Relaxed surfaces of CsInB2N2 (R-3m)

Miller indices refer to the conventional cell with roughly a = 5.0 Å, c = 76.8 Å. A slab's termination, or an adsorbate's site, needn't be the most stable one. Unless it was free, the lattice is the bulk crystal's, which may come from another functional.

A (0001) slab (8 B, 4 Cs, 4 In and 8 N atoms), relaxed in r2SCAN+rVV10:
24
Lattice="5.0104 0 0 -2.5052 4.3391 0 0 0 37.1992" pbc="T T F"
Cs 0 0 8.208
In 2.505 1.446 10.935
In 0 2.893 10.923
Cs 0 0 13.603
N 1.252 0.723 16.967
N 3.758 0.723 16.967
B 0 1.447 16.981
B 2.505 1.446 16.958
N 0 2.893 16.976
N 2.505 2.894 16.967
B -1.252 3.616 16.981
B 1.252 3.616 16.981
B 1.253 0.724 20.218
B 3.757 0.724 20.218
N 0 1.446 20.232
N 2.505 1.446 20.224
B 0 2.893 20.242
B 2.505 2.892 20.218
N -1.253 3.616 20.232
N 1.253 3.616 20.232
Cs 0 0 23.596
In 2.505 1.446 26.276
In 0 2.893 26.264
Cs 0 0 28.991

A (0001) slab (8 B, 4 Cs, 4 In and 8 N atoms, net moment 0.3 μB), relaxed in r2SCAN+rVV10:
24
Lattice="5.0104 0 0 -2.5052 4.3391 0 0 0 39.3105" pbc="T T F"
N 0 0 8.159
B 0 1.446 8.155
B 2.505 1.446 8.178
N -1.252 2.17 8.166
N 1.252 2.17 8.166
B -1.253 3.616 8.155
B 1.253 3.616 8.155
N 0 4.338 8.166
Cs 0 2.893 11.577
In 0 0 14.243
In 2.505 1.446 14.222
Cs 0 2.893 17.016
Cs 2.505 1.446 22.294
In 0 0 25.067
In 0 2.893 25.089
Cs 2.505 1.446 27.733
N 2.505 0.001 31.145
N 1.253 2.169 31.145
N 3.757 2.169 31.145
B 0 2.893 31.132
N 0 0 31.152
B 1.252 0.723 31.156
B 3.758 0.723 31.156
B 2.505 2.893 31.156

A (1 0 -1 10) slab (24 B, 12 Cs, 12 In and 24 N atoms, net moment 1.2 μB), relaxed in r2SCAN+rVV10 with the first 32 atoms held:
72
Lattice="5.0104 0 0 0 29.9025 0 0 0 30.5319" pbc="T T F"
B 0 27.784 12.885
B 2.505 27.766 12.895
N 1.252 1.78 13.209
N 3.758 1.78 13.209
N 1.252 28.123 13.525
N 3.758 28.123 13.525
B 0 2.118 13.85
B 2.505 2.137 13.839
In 0 21.803 14.538
Cs 2.505 18.693 14.604
Cs 2.505 6.475 14.746
In 0 9.483 14.736
B 1.253 28.834 14.784
B 3.757 28.834 14.784
N 0 2.821 15.113
N 2.505 2.83 15.109
N 0 29.172 15.423
N 2.505 29.18 15.419
B 1.252 3.167 15.748
B 3.758 3.167 15.748
In 2.505 22.518 15.795
Cs 0 25.526 15.786
Cs 0 13.308 15.927
In 2.505 10.199 15.994
B 0 29.864 16.693
B 2.505 29.883 16.682
N 1.253 3.879 17.007
N 3.757 3.879 17.007
N 1.253 0.319 17.323
N 3.757 0.319 17.323
B 0 4.236 17.636
B 2.505 4.217 17.647
Cs 0 4.987 9.558
Cs 0 17.037 9.968
N 1.253 28.993 10.059
N 3.758 28.993 10.059
B 0 29.68 10.325
B 2.505 29.678 10.33
In 2.505 19.795 10.854
B 1.253 27.808 10.891
B 3.758 27.808 10.891
In 2.505 7.318 11.024
N 0 0.919 11.217
N 2.505 0.915 11.221
N 0 27.362 11.489
N 2.505 27.359 11.489
Cs 2.505 23.611 11.811
B 1.253 1.234 11.876
B 3.758 1.234 11.876
Cs 2.505 11.104 11.949
In 0 20.453 11.974
In 0 7.938 12.207
In 2.505 24.063 18.325
In 2.505 11.548 18.558
Cs 0 20.897 18.583
B 1.252 0.865 18.656
B 3.758 0.865 18.656
Cs 0 8.39 18.721
N 0 4.642 19.043
N 2.505 4.639 19.043
N 0 1.184 19.311
N 2.505 1.18 19.315
In 0 24.683 19.507
B 1.252 4.194 19.641
B 3.758 4.194 19.641
In 0 12.206 19.677
B 0 2.323 20.202
B 2.505 2.321 20.207
N 1.253 3.008 20.473
N 3.758 3.008 20.473
Cs 2.505 14.964 20.564
Cs 2.505 27.015 20.974

A (10-17) slab (24 B, 12 Cs, 12 In and 24 N atoms, net moment 1.1 μB), relaxed in r2SCAN+rVV10 with the first 30 atoms held:
72
Lattice="5.0104 0 0 -2.5052 28.0619 0 0 0 28.3921" pbc="T T F"
In 0 8.184 12.108
N -1.253 26.277 12.088
N 1.253 26.277 12.088
In 2.505 19.878 12.237
N 1.252 1.785 12.257
N 3.758 1.785 12.257
Cs 2.505 11.274 12.464
B 0 2.034 12.937
B 2.505 2.053 12.929
B -1.252 26.811 13.432
B 1.252 26.811 13.432
In 0 20.417 13.579
Cs 2.505 23.399 13.977
N 0 27.068 14.108
N 2.505 27.06 14.11
N 0 2.559 14.284
N 2.505 2.568 14.282
Cs 2.505 6.229 14.416
In 0 9.211 14.813
B 1.252 2.816 14.96
B 3.758 2.816 14.96
B 0 27.594 15.455
B 2.505 27.574 15.463
Cs 2.505 18.353 15.928
N -1.252 27.843 16.135
N 1.252 27.843 16.135
In 2.505 9.749 16.155
N 1.253 3.35 16.304
N 3.757 3.35 16.304
In 0 21.444 16.284
Cs 0 9.127 8.219
In 0 18.659 8.467
N -1.253 27.69 8.714
N 1.253 27.69 8.714
B 0 0.264 9.082
B 2.505 0.261 9.086
In 2.505 19.216 9.429
B -1.253 26.417 9.404
B 1.253 26.417 9.404
Cs 0 4.869 9.822
Cs 0 22.31 9.888
N 0 25.9 9.943
N 2.505 25.901 9.943
N 0 1.24 10.157
N 2.505 1.237 10.159
In 2.505 7.625 10.707
B 1.254 1.438 10.858
B 3.757 1.438 10.858
B 0 26.065 11.395
B 2.505 26.082 11.39
Cs 0 16.712 11.784
Cs 0 12.915 16.608
B 2.505 3.546 17.002
B 0 3.562 16.997
B 1.252 0.127 17.534
B 3.759 0.127 17.534
In 2.505 22.003 17.685
N 0 0.329 18.233
N 2.505 0.326 18.235
N 0 3.728 18.449
N 2.505 3.727 18.449
Cs 0 7.317 18.504
Cs 0 24.759 18.571
B 1.253 3.211 18.988
B 3.758 3.211 18.988
In 2.505 10.412 18.963
B 0 1.304 19.306
B 2.505 1.302 19.31
N 1.253 1.938 19.678
N 3.758 1.938 19.678
In 0 10.968 19.926
Cs 0 20.5 20.173

A (10-14) slab (24 B, 12 Cs, 12 In and 24 N atoms, net moment 0.5 μB), relaxed in r2SCAN+rVV10 with the first 24 atoms held:
72
Lattice="5.0104 0 0 0 26.8036 0 0 0 28.6179" pbc="T T F"
In 2.505 19.034 12.427
N 1.252 1.751 12.544
N 3.758 1.751 12.544
B 2.505 1.916 13.248
B 1.253 25.377 13.247
B 3.757 25.377 13.247
B 0 1.895 13.254
Cs 0 21.922 13.27
In 0 8.1 13.363
N 0 25.52 13.955
N 2.505 25.529 13.954
Cs 2.505 11.101 14.181
Cs 0 16.639 14.437
N 0 2.211 14.664
N 2.505 2.22 14.663
Cs 2.505 5.819 15.348
In 2.505 19.641 15.255
B 1.252 2.363 15.371
B 3.758 2.363 15.371
B 0 25.825 15.37
B 2.505 25.845 15.364
N 1.253 25.989 16.074
N 3.757 25.989 16.074
In 0 8.706 16.191
In 0 18.505 8.2
N 1.253 0.03 8.762
N 3.757 0.03 8.762
Cs 2.505 21.357 8.903
In 2.505 7.449 9.117
B 0 0.612 9.209
B 2.505 0.611 9.212
B 1.253 25.467 9.236
B 3.758 25.467 9.236
Cs 2.505 15.904 9.724
N 0 24.873 9.688
N 2.505 24.869 9.686
Cs 0 10.28 9.781
N 0 1.447 10.396
N 2.505 1.447 10.396
Cs 0 5.001 10.622
In 0 18.815 11.049
B 1.254 1.57 11.112
B 3.757 1.57 11.112
B 2.505 24.831 11.147
B 0 24.854 11.144
N 1.252 24.954 11.864
N 3.758 24.954 11.864
In 2.505 7.802 11.981
In 0 19.939 16.637
N 1.253 2.786 16.754
N 3.757 2.786 16.754
B 0 2.909 17.471
B 2.505 2.887 17.474
B 1.252 26.17 17.506
B 3.759 26.17 17.506
In 2.505 8.925 17.569
Cs 2.505 22.74 17.996
N 0 26.293 18.221
N 2.505 26.294 18.222
Cs 2.505 17.461 18.837
N 0 2.871 18.932
N 2.505 2.867 18.93
Cs 0 11.837 18.894
B 0 0.326 19.406
B 2.505 0.325 19.409
B 1.253 2.274 19.382
B 3.758 2.274 19.382
In 0 20.292 19.501
Cs 0 6.383 19.715
N 1.252 0.906 19.855
N 3.758 0.906 19.855
In 2.505 9.235 20.418
